Relaxed structures: amorphous Si0.6Y0.4O1.31N0.33 on 4H-SiC

The learned potential PET-MAD made the insulator by melting and quenching. DFT then relaxed each cell, the stacks only partly.

A periodic stack with two interfaces, and hydrogen caps where the channel is cut (C120H24N16O60Si144Y16), relaxed in r2SCAN:
380
Lattice="9.2284 5.328 0 -9.2284 5.328 0 0 0 45.3159" pbc="T T T"
Si -4.606 2.683 0.025
Si 4.61 2.689 0.003
Si -6.128 5.339 0.048
Si -3.083 5.312 0.023
Si 3.1 5.32 0.043
Si 1.553 7.964 0.026
Si 0.008 5.304 0.105
C -3.08 1.78 0.623
C 0.018 1.771 0.556
C 3.081 1.782 0.625
C -1.542 4.434 0.63
C -3.064 7.111 0.555
C 3.093 7.102 0.609
C -1.529 9.755 0.566
C 1.536 9.762 0.559
C -4.606 4.441 0.698
C 1.549 4.439 0.652
C 4.625 4.441 0.67
C 0.017 7.095 0.674
Si -3.077 1.777 2.506
Si 0.007 1.773 2.475
Si 3.073 1.78 2.508
Si -4.61 4.439 2.544
Si -1.542 4.435 2.519
Si 1.541 4.434 2.524
Si 4.617 4.439 2.526
Si -3.075 7.108 2.495
Si 0.003 7.104 2.54
Si 3.081 7.101 2.517
Si -1.536 9.765 2.482
Si 1.533 9.768 2.492
C -1.538 0.888 3.142
C 1.538 0.888 3.142
C -6.152 3.552 3.142
C -3.076 3.552 3.142
C 0 3.552 3.142
C 3.076 3.552 3.142
C 6.152 3.552 3.142
C -4.614 6.216 3.142
C -1.538 6.216 3.142
C 1.538 6.216 3.142
C 4.614 6.216 3.142
C 0 8.88 3.142
Si -1.538 0.888 5.036
Si 1.538 0.888 5.036
Si -6.152 3.552 5.036
Si -3.076 3.552 5.036
Si 0 3.552 5.036
Si 3.076 3.552 5.036
Si 6.152 3.552 5.036
Si -4.614 6.216 5.036
Si -1.538 6.216 5.036
Si 1.538 6.216 5.036
Si 4.614 6.216 5.036
Si 0 8.88 5.036
C -3.076 1.776 5.666
C 0 1.776 5.666
C 3.076 1.776 5.666
C -7.69 4.44 5.666
C -4.614 4.44 5.666
C -1.538 4.44 5.666
C 1.538 4.44 5.666
C 4.614 4.44 5.666
C 7.69 4.44 5.666
C -3.076 7.104 5.666
C 0 7.104 5.666
C 3.076 7.104 5.666
Si -3.076 1.776 7.554
Si 0 1.776 7.554
Si 3.076 1.776 7.554
Si -7.69 4.44 7.554
Si -4.614 4.44 7.554
Si -1.538 4.44 7.554
Si 1.538 4.44 7.554
Si 4.614 4.44 7.554
Si 7.69 4.44 7.554
Si -3.076 7.104 7.554
Si 0 7.104 7.554
Si 3.076 7.104 7.554
C 0 0 8.178
C -4.614 2.664 8.178
C -1.538 2.664 8.178
C 1.538 2.664 8.178
C 4.614 2.664 8.178
C -6.152 5.328 8.178
C -3.076 5.328 8.178
C 0 5.328 8.178
C 3.076 5.328 8.178
C 6.152 5.328 8.178
C -1.538 7.992 8.178
C 1.538 7.992 8.178
Si 0 0 10.071
Si -4.614 2.664 10.071
Si -1.538 2.664 10.071
Si 1.538 2.664 10.071
Si 4.614 2.664 10.071
Si -6.152 5.328 10.071
Si -3.076 5.328 10.071
Si 0 5.328 10.071
Si 3.076 5.328 10.071
Si 6.152 5.328 10.071
Si -1.538 7.992 10.071
Si 1.538 7.992 10.071
C -3.076 1.776 10.702
C 0 1.776 10.702
C 3.076 1.776 10.702
C -7.69 4.44 10.702
C -4.614 4.44 10.702
C -1.538 4.44 10.702
C 1.538 4.44 10.702
C 4.614 4.44 10.702
C 7.69 4.44 10.702
C -3.076 7.104 10.702
C 0 7.104 10.702
C 3.076 7.104 10.702
H -3.076 1.776 11.772
H 0 1.776 11.772
H 3.076 1.776 11.772
H -7.69 4.44 11.772
H -4.614 4.44 11.772
H -1.538 4.44 11.772
H 1.538 4.44 11.772
H 4.614 4.44 11.772
H 7.69 4.44 11.772
H -3.076 7.104 11.772
H 0 7.104 11.772
H 3.076 7.104 11.772
H -3.076 1.776 15.632
H 0 1.776 15.632
H 3.076 1.776 15.632
H -7.69 4.44 15.632
H -4.614 4.44 15.632
H -1.538 4.44 15.632
H 1.538 4.44 15.632
H 4.614 4.44 15.632
H 7.69 4.44 15.632
H -3.076 7.104 15.632
H 0 7.104 15.632
H 3.076 7.104 15.632
C -3.076 1.776 16.702
C 0 1.776 16.702
C 3.076 1.776 16.702
C -7.69 4.44 16.702
C -4.614 4.44 16.702
C -1.538 4.44 16.702
C 1.538 4.44 16.702
C 4.614 4.44 16.702
C 7.69 4.44 16.702
C -3.076 7.104 16.702
C 0 7.104 16.702
C 3.076 7.104 16.702
Si 0 0 17.333
Si -4.614 2.664 17.333
Si -1.538 2.664 17.333
Si 1.538 2.664 17.333
Si 4.614 2.664 17.333
Si -6.152 5.328 17.333
Si -3.076 5.328 17.333
Si 0 5.328 17.333
Si 3.076 5.328 17.333
Si 6.152 5.328 17.333
Si -1.538 7.992 17.333
Si 1.538 7.992 17.333
C 0 0 19.227
C -4.614 2.664 19.227
C -1.538 2.664 19.227
C 1.538 2.664 19.227
C 4.614 2.664 19.227
C -6.152 5.328 19.227
C -3.076 5.328 19.227
C 0 5.328 19.227
C 3.076 5.328 19.227
C 6.152 5.328 19.227
C -1.538 7.992 19.227
C 1.538 7.992 19.227
Si -3.076 1.776 19.85
Si 0 1.776 19.85
Si 3.076 1.776 19.85
Si -7.69 4.44 19.85
Si -4.614 4.44 19.85
Si -1.538 4.44 19.85
Si 1.538 4.44 19.85
Si 4.614 4.44 19.85
Si 7.69 4.44 19.85
Si -3.076 7.104 19.85
Si 0 7.104 19.85
Si 3.076 7.104 19.85
C -3.076 1.776 21.738
C 0 1.776 21.738
C 3.076 1.776 21.738
C -7.69 4.44 21.738
C -4.614 4.44 21.738
C -1.538 4.44 21.738
C 1.538 4.44 21.738
C 4.614 4.44 21.738
C 7.69 4.44 21.738
C -3.076 7.104 21.738
C 0 7.104 21.738
C 3.076 7.104 21.738
Si -1.538 0.888 22.369
Si 1.538 0.888 22.369
Si -6.152 3.552 22.369
Si -3.076 3.552 22.369
Si 0 3.552 22.369
Si 3.076 3.552 22.369
Si 6.152 3.552 22.369
Si -4.614 6.216 22.369
Si -1.538 6.216 22.369
Si 1.538 6.216 22.369
Si 4.614 6.216 22.369
Si 0 8.88 22.369
C -1.538 0.888 24.262
C 1.538 0.888 24.262
C -6.152 3.552 24.262
C -3.076 3.552 24.262
C 0 3.552 24.262
C 3.076 3.552 24.262
C 6.152 3.552 24.262
C -4.614 6.216 24.262
C -1.538 6.216 24.262
C 1.538 6.216 24.262
C 4.614 6.216 24.262
C 0 8.88 24.262
Si -1.536 4.442 24.841
Si 4.617 4.432 24.849
Si -3.091 1.785 24.898
Si 0.002 1.778 24.902
Si 3.074 1.784 24.909
Si -4.622 4.437 24.901
Si 1.532 4.442 24.899
Si -3.079 7.099 24.897
Si -0.002 7.102 24.904
Si 3.073 7.106 24.896
Si -1.533 9.764 24.877
Si 1.549 9.758 24.933
C -1.543 4.443 26.683
C 4.637 4.423 26.699
C -3.123 1.805 26.836
C -0.013 1.786 26.805
C 3.068 1.816 26.809
C -4.629 4.443 26.796
C 1.514 4.457 26.803
C -3.087 7.08 26.808
C -0.029 7.091 26.802
C 3.062 7.089 26.773
C -1.531 9.766 26.754
C 1.566 9.743 26.863
Si -1.562 2.713 27.335
Si -3.063 5.277 27.349
Si 6.158 5.325 27.277
Si 4.629 2.676 27.388
Si -0.057 5.313 27.367
Si 3.106 5.305 27.35
Si -1.557 7.99 27.436
Si 0.008 10.646 27.39
Si 1.522 2.695 27.483
Si -6.119 5.382 27.477
Si 1.522 7.902 27.498
Si 4.509 8.026 27.492
O -1.673 2.96 28.967
O -2.888 5.092 28.978
N 3.319 5.138 29.02
O 6.063 5.252 28.957
O -1.56 8.045 29.045
O -0.006 10.638 29.028
O 1.485 2.733 29.114
O 4.801 2.888 29.09
O -0.241 5.159 29.061
O -5.96 5.598 29.09
O 4.215 8.166 29.146
N 1.528 7.604 29.214
Si 4.719 4.477 29.599
Si -1.516 4.454 30.006
Si 2.887 8.077 30.188
Y 1.62 5.327 30.317
Y -1.952 1.309 30.433
Y -0.167 8.781 30.424
Y 1.59 1.003 30.452
Y -4.06 6.106 30.617
O 2.122 9.346 31.02
O -1.971 5.589 31.139
O 4.903 4.775 31.173
N -0.931 3.309 31.265
N 8.665 5.352 31.493
N 3.095 6.927 31.46
O -5.894 6.959 31.661
O -4.539 4.454 31.899
O 5.823 7.174 31.877
Si 4.548 6.194 32.052
O 1.249 4.549 32.38
Si 0.1 3.417 32.609
O 0.804 1.904 32.719
Si -0.16 0.555 32.988
O -3.736 7.373 32.968
Y -2.879 3.835 33.093
Y -6.243 3.834 33.199
Si -5.359 7.058 33.175
O 4.343 5.76 33.556
O 0.759 10.064 33.701
O -1.348 8.256 33.936
O -1.308 1.059 34.027
O 3.159 2.937 33.998
Y 2.316 5.578 34.055
O -5.54 5.731 34.096
O 1.411 7.81 34.149
N -0.688 3.645 34.196
Si -2.757 7.426 34.357
Si 0.12 8.744 34.532
N -2.31 5.819 34.65
N -3.916 3.174 35.01
Si -0.805 2.17 35.121
Si -0.89 5.125 35.242
O 0.596 5.765 35.34
O 0.678 1.772 35.574
Si 3.691 3.018 35.564
N -3.844 8.002 35.618
O 3.11 4.49 35.92
O -0.288 9.39 35.945
Y -4.396 5.179 36.087
O -1.753 2.167 36.426
Si -3.447 2.477 36.529
O 2.988 1.903 36.597
O -6.151 4.05 36.653
O -0.998 4.778 36.807
Si 1.365 1.721 37.053
Y 5.754 4.229 37.488
Y 1.517 5.176 37.452
N 5.352 6.444 37.497
O -3.375 3.776 37.596
Si -0.04 9.639 37.565
O 0.868 3.04 37.891
N -8.32 5.694 37.926
O 0.889 8.341 37.899
Si 2.483 8.63 37.914
O 2.852 7.029 38.064
N -1.473 9.428 38.391
Y -1.31 3.651 38.468
N 3.519 4.659 38.701
Si 4.159 6.252 38.702
O 0.205 5.577 39.079
O -6.336 3.93 39.352
O 3.301 2.085 39.746
Si 3.947 3.527 39.894
N 5.618 3.718 39.887
Y -7.292 5.867 39.948
Si -1.921 8.87 39.941
O -1.63 7.242 40.124
O 4.418 6.748 40.272
Si -0.609 6.038 40.362
O -1.222 4.575 40.795
Y 2.896 8.192 41.247
O 0.18 1.336 41.278
N 7.727 4.516 41.281
O 3.509 4.029 41.499
O 1.24 9.657 41.474
O -4.862 4.365 41.554
O 0.411 6.66 41.551
Y 5.655 5.288 41.667
Si -0.101 10.476 41.945
Y -0.166 3.261 42.301
Si 3.149 3.655 43.057
Si -4.615 4.511 43.101
Si 0.096 6.938 43.119
N 1.721 2.898 43.519
O 9.178 5.305 43.584
O -1.216 7.747 43.645
O -1.566 2.695 43.678
O -4.714 2.933 43.689
O 4.457 2.861 43.678
O -3.261 5.2 43.694
O 3.152 5.194 43.707
O -5.92 5.28 43.74
O -0.002 5.409 43.736
O 6.058 5.388 43.702
O 1.438 7.714 43.671
Si 1.566 2.682 45.227
Si 9.217 5.327 45.212
Si -1.55 2.649 45.287
Si 6.14 5.334 45.287
Si -1.496 7.971 45.289

A periodic stack with two interfaces, and hydrogen caps where the channel is cut (C120H24N16O60Si144Y16), relaxed in r2SCAN:
380
Lattice="9.2284 5.328 0 -9.2284 5.328 0 0 0 45.3627" pbc="T T T"
Si -1.584 2.692 0.042
Si 4.619 2.67 0.043
Si -3.083 5.319 -0.003
Si 0.028 5.329 0.023
Si -6.144 5.365 0.021
Si 3.102 5.296 0.064
Si 6.16 5.289 0.055
Si 4.588 7.98 0.106
C -7.688 4.451 0.538
C -0.028 1.8 0.587
C -4.617 4.439 0.65
C -1.549 4.452 0.633
C -3.05 7.101 0.562
C 0.014 7.109 0.61
C 3.064 7.088 0.611
C 6.142 7.085 0.641
C -1.509 9.756 0.574
C 3.077 1.792 0.657
C 1.558 4.446 0.651
C 4.628 4.423 0.694
Si -0.007 1.778 2.496
Si 3.074 1.781 2.523
Si -4.614 4.443 2.531
Si -1.542 4.446 2.521
Si 1.544 4.442 2.522
Si 4.614 4.431 2.55
Si -3.064 7.1 2.492
Si 0.003 7.111 2.487
Si 3.066 7.101 2.512
Si 6.154 7.096 2.533
Si -1.526 9.759 2.485
Si 1.535 9.768 2.47
C -1.538 0.888 3.142
C 1.538 0.888 3.142
C -6.152 3.552 3.142
C -3.076 3.552 3.142
C 0 3.552 3.142
C 3.076 3.552 3.142
C 6.152 3.552 3.142
C -4.614 6.216 3.142
C -1.538 6.216 3.142
C 1.538 6.216 3.142
C 4.614 6.216 3.142
C 0 8.88 3.142
Si -1.538 0.888 5.036
Si 1.538 0.888 5.036
Si -6.152 3.552 5.036
Si -3.076 3.552 5.036
Si 0 3.552 5.036
Si 3.076 3.552 5.036
Si 6.152 3.552 5.036
Si -4.614 6.216 5.036
Si -1.538 6.216 5.036
Si 1.538 6.216 5.036
Si 4.614 6.216 5.036
Si 0 8.88 5.036
C -3.076 1.776 5.666
C 0 1.776 5.666
C 3.076 1.776 5.666
C -7.69 4.44 5.666
C -4.614 4.44 5.666
C -1.538 4.44 5.666
C 1.538 4.44 5.666
C 4.614 4.44 5.666
C 7.69 4.44 5.666
C -3.076 7.104 5.666
C 0 7.104 5.666
C 3.076 7.104 5.666
Si -3.076 1.776 7.554
Si 0 1.776 7.554
Si 3.076 1.776 7.554
Si -7.69 4.44 7.554
Si -4.614 4.44 7.554
Si -1.538 4.44 7.554
Si 1.538 4.44 7.554
Si 4.614 4.44 7.554
Si 7.69 4.44 7.554
Si -3.076 7.104 7.554
Si 0 7.104 7.554
Si 3.076 7.104 7.554
C 0 0 8.178
C -4.614 2.664 8.178
C -1.538 2.664 8.178
C 1.538 2.664 8.178
C 4.614 2.664 8.178
C -6.152 5.328 8.178
C -3.076 5.328 8.178
C 0 5.328 8.178
C 3.076 5.328 8.178
C 6.152 5.328 8.178
C -1.538 7.992 8.178
C 1.538 7.992 8.178
Si 0 0 10.071
Si -4.614 2.664 10.071
Si -1.538 2.664 10.071
Si 1.538 2.664 10.071
Si 4.614 2.664 10.071
Si -6.152 5.328 10.071
Si -3.076 5.328 10.071
Si 0 5.328 10.071
Si 3.076 5.328 10.071
Si 6.152 5.328 10.071
Si -1.538 7.992 10.071
Si 1.538 7.992 10.071
C -3.076 1.776 10.702
C 0 1.776 10.702
C 3.076 1.776 10.702
C -7.69 4.44 10.702
C -4.614 4.44 10.702
C -1.538 4.44 10.702
C 1.538 4.44 10.702
C 4.614 4.44 10.702
C 7.69 4.44 10.702
C -3.076 7.104 10.702
C 0 7.104 10.702
C 3.076 7.104 10.702
H -3.076 1.776 11.772
H 0 1.776 11.772
H 3.076 1.776 11.772
H -7.69 4.44 11.772
H -4.614 4.44 11.772
H -1.538 4.44 11.772
H 1.538 4.44 11.772
H 4.614 4.44 11.772
H 7.69 4.44 11.772
H -3.076 7.104 11.772
H 0 7.104 11.772
H 3.076 7.104 11.772
H -3.076 1.776 15.632
H 0 1.776 15.632
H 3.076 1.776 15.632
H -7.69 4.44 15.632
H -4.614 4.44 15.632
H -1.538 4.44 15.632
H 1.538 4.44 15.632
H 4.614 4.44 15.632
H 7.69 4.44 15.632
H -3.076 7.104 15.632
H 0 7.104 15.632
H 3.076 7.104 15.632
C -3.076 1.776 16.702
C 0 1.776 16.702
C 3.076 1.776 16.702
C -7.69 4.44 16.702
C -4.614 4.44 16.702
C -1.538 4.44 16.702
C 1.538 4.44 16.702
C 4.614 4.44 16.702
C 7.69 4.44 16.702
C -3.076 7.104 16.702
C 0 7.104 16.702
C 3.076 7.104 16.702
Si 0 0 17.333
Si -4.614 2.664 17.333
Si -1.538 2.664 17.333
Si 1.538 2.664 17.333
Si 4.614 2.664 17.333
Si -6.152 5.328 17.333
Si -3.076 5.328 17.333
Si 0 5.328 17.333
Si 3.076 5.328 17.333
Si 6.152 5.328 17.333
Si -1.538 7.992 17.333
Si 1.538 7.992 17.333
C 0 0 19.227
C -4.614 2.664 19.227
C -1.538 2.664 19.227
C 1.538 2.664 19.227
C 4.614 2.664 19.227
C -6.152 5.328 19.227
C -3.076 5.328 19.227
C 0 5.328 19.227
C 3.076 5.328 19.227
C 6.152 5.328 19.227
C -1.538 7.992 19.227
C 1.538 7.992 19.227
Si -3.076 1.776 19.85
Si 0 1.776 19.85
Si 3.076 1.776 19.85
Si -7.69 4.44 19.85
Si -4.614 4.44 19.85
Si -1.538 4.44 19.85
Si 1.538 4.44 19.85
Si 4.614 4.44 19.85
Si 7.69 4.44 19.85
Si -3.076 7.104 19.85
Si 0 7.104 19.85
Si 3.076 7.104 19.85
C -3.076 1.776 21.738
C 0 1.776 21.738
C 3.076 1.776 21.738
C -7.69 4.44 21.738
C -4.614 4.44 21.738
C -1.538 4.44 21.738
C 1.538 4.44 21.738
C 4.614 4.44 21.738
C 7.69 4.44 21.738
C -3.076 7.104 21.738
C 0 7.104 21.738
C 3.076 7.104 21.738
Si -1.538 0.888 22.369
Si 1.538 0.888 22.369
Si -6.152 3.552 22.369
Si -3.076 3.552 22.369
Si 0 3.552 22.369
Si 3.076 3.552 22.369
Si 6.152 3.552 22.369
Si -4.614 6.216 22.369
Si -1.538 6.216 22.369
Si 1.538 6.216 22.369
Si 4.614 6.216 22.369
Si 0 8.88 22.369
C -1.538 0.888 24.262
C 1.538 0.888 24.262
C -6.152 3.552 24.262
C -3.076 3.552 24.262
C 0 3.552 24.262
C 3.076 3.552 24.262
C 6.152 3.552 24.262
C -4.614 6.216 24.262
C -1.538 6.216 24.262
C 1.538 6.216 24.262
C 4.614 6.216 24.262
C 0 8.88 24.262
Si -3.078 1.784 24.9
Si 0.008 1.782 24.912
Si -7.691 4.442 24.898
Si -4.622 4.447 24.913
Si -1.55 4.432 24.914
Si 1.532 4.44 24.884
Si 4.629 4.442 24.867
Si -6.161 7.091 24.901
Si -3.073 7.103 24.887
Si -0.001 7.102 24.892
Si 3.077 7.104 24.853
Si -1.536 9.756 24.904
C 3.081 7.103 26.708
C -3.088 1.792 26.812
C 0.017 1.782 26.817
C -1.578 4.422 26.812
C 1.541 4.45 26.765
C 4.649 4.447 26.753
C -4.655 4.454 26.821
C -6.166 7.086 26.803
C -3.077 7.104 26.766
C -0.001 7.091 26.774
C -1.534 9.738 26.814
C 1.528 9.757 26.785
Si 3.093 5.351 27.268
Si -4.608 7.981 27.299
Si 1.54 7.962 27.348
Si -1.532 2.648 27.436
Si -0.012 5.309 27.416
Si 6.195 5.341 27.403
Si 4.572 8.01 27.394
Si 0.003 10.631 27.432
Si 1.56 2.697 27.47
Si -6.202 5.315 27.507
Si -3.141 5.34 27.483
Si -1.531 7.948 27.45
O 3.27 5.246 28.936
O 4.463 2.771 28.971
O 1.728 7.916 28.962
O 4.327 8.041 29.028
O -1.451 2.427 29.139
N -0.197 5.268 29.099
N 9.162 5.361 29.142
O 6.385 5.515 29.058
O -1.524 7.663 29.098
N 1.76 2.896 29.204
N -3.164 5.556 29.189
N -6.359 5.182 29.306
Si 3.19 3.711 29.601
Si -1.587 6.068 29.619
Si -1.392 0.886 29.932
Si 2.798 8.775 29.874
Si -7.966 5.573 30.337
Y 0.035 3.608 30.567
Y 4.7 6.263 30.617
Y -4.599 6.614 30.716
O 1.468 9.379 30.969
O 0.026 1.249 31.114
N 3.831 3.978 31.103
O -1.575 5.604 31.243
O 3.373 7.953 31.185
O 6.831 6.366 31.266
O -6.765 6.221 31.727
O -0.469 7.686 32.237
N 1.301 4 32.405
O -3.189 7.294 32.45
Si 2.968 4.246 32.52
Si -1.678 6.707 32.466
Y 1.585 7.85 32.605
O 3.091 5.944 32.799
Si -7.118 5.919 33.302
Y -1.622 1.003 33.492
O 1.147 9.921 33.636
O -0.938 3.279 33.666
O 3.685 3.509 33.739
Si 0.762 3.334 33.825
O 5.457 6.025 33.763
O -3.445 4.067 33.869
O -1.468 5.849 33.883
O 1.157 1.737 33.97
O -5.699 5.471 33.954
O 3.606 8.108 34.061
Si 3.943 6.446 34.167
O -1.351 9.602 34.291
Si -1.955 4.373 34.395
Y 5.683 3.474 34.578
Si -4.922 4.18 34.602
Si 0.142 9.294 34.849
O 0.467 7.729 34.897
O 1.031 4.18 35.166
O -1.545 1.372 35.6
N 3.234 5.936 35.551
O -1.845 4.482 35.984
Si 2.294 4.651 36.133
O -4.836 4.309 36.179
O -3.012 7.409 36.174
Y -0.99 6.585 36.284
O 0.59 9.95 36.275
O 5.935 4.815 36.405
O 3.217 3.389 36.526
Si 6.707 6.197 36.752
O -3.537 2.09 37.149
O 1.557 5.368 37.436
Y 3.506 6.889 37.589
Y -3.283 4.225 37.66
Y 4.876 3.338 37.763
Si 0.652 9.354 37.794
N -0.508 8.166 37.976
O 2.15 8.745 38.191
O 7.383 5.929 38.276
N -1.486 5.687 38.642
O -0.104 2.513 38.713
O -8.645 5.221 38.876
N 4.471 5.357 38.877
Si -0.508 1.048 39.149
O -4.787 3.13 39.167
Si -0.95 7.149 39.186
Y 0.568 4.408 39.31
O -5.85 5.534 39.342
Si -6.162 3.947 39.521
N 3.512 2.966 39.702
Si 3.671 4.591 40.181
Y 5.919 6.531 40.165
Si -6.064 6.812 40.413
O 2.26 5.425 40.544
O -1.108 0.923 40.672
O -0.688 7.524 40.733
O 2.344 8.756 40.873
O 1.724 1.378 41.108
O -0.414 4.169 41.243
O -3.462 2.972 41.546
N 4.708 4.999 41.514
O -4.809 6.383 41.457
Y 3.008 6.975 42.197
Y 0.114 2.268 42.264
Y -1.203 5.894 42.291
Y 0.324 9.141 42.257
Si -3.3 3.455 43.04
Si -4.681 6.371 43.045
Si 4.722 4.382 43.073
N -3.277 5.221 43.495
N 1.589 7.922 43.521
O -0.033 0.143 43.625
O -1.336 7.928 43.579
N -4.557 8.023 43.627
O -1.884 2.843 43.718
O -4.574 2.708 43.79
O 1.518 2.714 43.758
O 6.001 5.13 43.79
O 0.007 5.237 43.792
O 3.374 5.197 43.767
O -5.913 5.568 43.755
Si -1.478 7.981 45.224
Si 1.535 7.971 45.222
Si -0.002 0.039 45.271
Si 1.542 2.688 45.344
